Relaxed structures: P63/mmc NiAs(10-10) on Im-3m Ta(110)

4 cells of NiAs(10-10) on 9 of Ta(110), with [2-423] along [1-15]; the film is strained by −1.2% and −2.8% in the plane and +2.2% along its normal. The learned potential PET-MAD placed the film on the substrate, for up to three pairs of terminations. DFT then relaxed up to 6 Å on each side of the interface, with the rest of the substrate held and the rest of the film rigid, and the same atoms of each slab alone.

The interface (32 As, 32 Ni and 45 Ta atoms), relaxed in r2SCAN+rVV10:
109
Lattice="-2.8527 -8.0687 0 8.5581 0 0 0 0 35.84" pbc="T T F"
Ta -0.95 -5.382 6.691
Ta 1.902 -5.382 6.691
Ta 4.755 -5.382 6.691
Ta 0.951 -2.692 6.691
Ta 3.804 -2.692 6.691
Ta 6.657 -2.692 6.691
Ta 0.001 -0.003 6.691
Ta 2.853 -0.003 6.691
Ta 5.706 -0.003 6.691
Ta -1.902 -6.725 8.896
Ta 0.951 -6.725 8.896
Ta 3.804 -6.725 8.896
Ta 0 -4.035 8.896
Ta 2.853 -4.035 8.896
Ta 5.706 -4.035 8.896
Ta 1.902 -1.346 8.896
Ta 4.755 -1.346 8.896
Ta 7.608 -1.346 8.896
Ta -0.951 -5.379 11.261
Ta 1.902 -5.379 11.261
Ta 4.755 -5.379 11.261
Ta 0.951 -2.69 11.261
Ta 3.804 -2.69 11.261
Ta 6.656 -2.69 11.261
Ta 0 0 11.261
Ta 2.853 0 11.261
Ta 5.705 0 11.261
Ta 3.808 -6.704 13.531
Ta 2.85 -4.053 13.532
Ta 4.754 -1.345 13.477
Ta -1.909 -6.734 13.575
Ta 0.95 -6.715 13.572
Ta 0.008 -4.025 13.575
Ta 5.708 -4.044 13.573
Ta 1.896 -1.341 13.565
Ta 7.614 -1.35 13.566
Ta 2.717 -8.014 15.72
Ta 3.944 -2.741 15.723
Ta -0.057 -8.005 15.943
Ta -0.951 -5.38 15.913
Ta 1.921 -5.408 15.94
Ta 4.735 -5.351 15.942
Ta 6.714 -2.755 15.948
Ta 1.056 -2.661 15.918
Ta 8.454 -0.031 15.918
As -2.28 -6.561 17.847
As 0.38 -4.205 17.849
As 2.868 -1.733 17.814
As 6.637 -0.953 17.812
Ni 3.024 -4.115 17.948
Ni 3.637 -6.628 17.975
Ni 5.052 -2.563 18.313
Ni 4.454 -0.114 18.277
Ni -0.075 -6.361 18.731
Ni 6.727 -4.404 18.722
Ni 1.141 -2.386 19.056
Ni 8.363 -0.308 19.057
As 2.048 -6.373 19.727
As 4.596 -4.416 19.706
As 7.549 -2.486 19.946
As 1.952 -0.213 19.948
As 4.75 -1.356 20.625
As -0.957 -5.382 20.813
As 4.697 -7.365 20.897
As 1.949 -3.407 20.894
Ni 1.213 -5.398 21.831
Ni 5.435 -5.374 21.832
Ni 2.554 -7.443 21.856
Ni 4.087 -3.338 21.855
Ni 6.839 -1.371 21.895
Ni 2.663 -1.333 21.893
Ni -1.716 -7.394 22.006
Ni -0.196 -3.379 22.006
As 0.47 -7.403 22.998
As 3.323 -5.386 22.998
As 6.175 -3.369 22.998
As 0.47 -1.352 22.998
As 6.176 -6.396 23.993
As 0.47 -4.379 23.993
As 3.323 -2.362 23.993
As 6.176 -0.345 23.993
Ni -0.247 -6.393 25.071
Ni 4.041 -6.398 25.072
Ni 2.606 -4.375 25.071
Ni 6.893 -4.381 25.072
Ni 1.188 -2.364 25.072
Ni 5.458 -2.358 25.071
Ni 4.041 -0.346 25.072
Ni 8.311 -0.341 25.071
As 1.897 -6.395 26.1
As 4.75 -4.378 26.1
As 7.602 -2.361 26.1
As 1.897 -0.344 26.1
As 4.748 -7.408 27.221
As -0.957 -5.391 27.221
As 1.896 -3.374 27.221
As 4.748 -1.357 27.221
Ni -1.649 -7.437 28.103
Ni 2.591 -7.38 28.1
Ni 1.204 -5.42 28.103
Ni 5.443 -5.363 28.1
Ni 4.056 -3.403 28.103
Ni -0.262 -3.346 28.1
Ni 6.909 -1.386 28.103
Ni 2.591 -1.329 28.1
As 0.473 -7.409 29.21
As 3.326 -5.392 29.21
As 6.178 -3.375 29.21
As 0.473 -1.357 29.21

The strained slab of P63/mmc NiAs(10-10) alone (32 As and 32 Ni atoms), relaxed in r2SCAN+rVV10:
64
Lattice="-2.8527 -8.0687 0 8.5581 0 0 0 0 25.6" pbc="T T F"
As 5.995 -6.139 7.09
As 0.651 -4.634 7.09
As 3.142 -2.105 7.09
As 6.356 -0.598 7.09
Ni 3.834 -6.588 8.213
Ni -0.494 -6.521 8.213
Ni -1.418 -4.25 8.212
Ni 2.812 -4.183 8.212
Ni 0.979 -2.555 8.212
Ni 5.211 -2.486 8.213
Ni 4.286 -0.217 8.211
Ni -0.041 -0.148 8.212
As 1.733 -6.163 9.043
As 4.913 -4.609 9.043
As 7.437 -2.128 9.043
As 2.06 -0.575 9.042
As 4.75 -7.403 10.222
As -0.956 -5.385 10.223
As 1.897 -3.369 10.222
As 4.749 -1.35 10.222
Ni -1.664 -7.409 11.218
Ni 2.605 -7.395 11.218
Ni -0.248 -3.361 11.218
Ni 4.042 -3.375 11.217
Ni 1.179 -5.379 11.257
Ni 5.467 -5.392 11.258
Ni 2.614 -1.358 11.257
Ni 6.884 -1.344 11.257
As 0.47 -7.401 12.299
As 3.323 -5.384 12.299
As 6.176 -3.367 12.299
As 0.47 -1.35 12.299
As 6.176 -6.394 13.294
As 0.471 -4.377 13.294
As 3.323 -2.36 13.294
As 6.176 -0.343 13.294
Ni -0.247 -6.391 14.372
Ni 4.041 -6.396 14.373
Ni 2.606 -4.373 14.372
Ni 6.894 -4.379 14.373
Ni 1.188 -2.361 14.373
Ni 5.459 -2.356 14.372
Ni 4.041 -0.344 14.373
Ni 8.311 -0.339 14.372
As 1.897 -6.393 15.4
As 4.75 -4.376 15.4
As 7.602 -2.359 15.4
As 1.897 -0.342 15.4
As 4.749 -7.406 16.521
As -0.957 -5.389 16.521
As 1.896 -3.372 16.521
As 4.749 -1.354 16.521
Ni -1.649 -7.435 17.404
Ni 2.591 -7.378 17.401
Ni 1.204 -5.418 17.404
Ni 5.444 -5.361 17.401
Ni 4.057 -3.401 17.404
Ni -0.262 -3.344 17.401
Ni 6.909 -1.384 17.404
Ni 2.591 -1.326 17.401
As 0.473 -7.407 18.511
As 3.326 -5.39 18.511
As 6.179 -3.373 18.511
As 0.473 -1.355 18.511
